Relaxed surfaces of CaMgPO4F (C2/c)

Miller indices refer to the conventional cell with roughly a = 6.6 Å, b = 8.8 Å, c = 7.1 Å, beta = 112.3°. A slab's termination, or an adsorbate's site, needn't be the most stable one. Unless it was free, the lattice is the bulk crystal's, which may come from another functional.

A (100) slab (8 Ca, 8 F, 8 Mg, 32 O and 8 P atoms), relaxed in r2SCAN:
64
Lattice="6.9177 0 0 0 8.7332 0 0 0 26.1085" pbc="T T F"
O 4.324 3.593 7.597
O 0.865 5.141 7.597
O 6.359 1.994 7.967
O 2.901 6.74 7.967
F 1.805 0.741 8.115
F 5.263 7.992 8.115
Ca 1.637 3.059 8.421
Ca 5.096 5.674 8.421
Mg 6.91 0.158 8.632
P 5.145 2.742 8.567
P 1.686 5.992 8.567
Mg 3.451 8.575 8.632
O 4.182 1.699 9.218
O 0.723 7.034 9.218
O 5.738 3.739 9.606
O 2.279 4.994 9.606
O 6.722 0.622 10.556
O 3.264 8.111 10.556
O 1.55 2.452 10.821
O 5.009 6.282 10.821
Mg 2.171 4.348 11.529
Mg 5.63 4.385 11.529
Ca 3.97 1.412 11.565
P 0.494 1.589 11.551
F 3.907 3.62 11.599
F 0.448 5.113 11.599
P 3.953 7.144 11.551
Ca 0.511 7.321 11.565
O 6.316 2.467 12.197
O 2.857 6.266 12.197
O 1.206 0.68 12.577
O 4.665 8.053 12.577
O 1.974 3.686 13.532
O 5.433 5.047 13.532
O 3.782 1.899 13.911
O 0.323 6.834 13.911
F 6.191 0.746 14.51
Ca 6.128 2.955 14.544
Ca 2.669 5.778 14.544
F 2.732 7.987 14.51
Mg 1.009 0.019 14.58
P 2.686 2.778 14.558
P 6.144 5.956 14.558
Mg 4.468 8.715 14.58
O 1.63 1.915 15.288
O 5.089 6.818 15.288
O 3.375 3.744 15.553
O 6.834 4.989 15.553
O 4.36 0.627 16.503
O 0.901 8.106 16.503
O 5.915 2.668 16.89
O 2.457 6.065 16.89
P 4.953 1.625 17.541
Mg 3.188 4.208 17.477
Mg 6.647 4.525 17.477
P 1.494 7.108 17.541
Ca 1.543 1.307 17.687
Ca 5.001 7.426 17.687
F 1.375 3.625 17.994
F 4.834 5.108 17.994
O 3.738 2.373 18.142
O 0.28 6.36 18.142
O 5.774 0.774 18.511
O 2.315 7.959 18.511
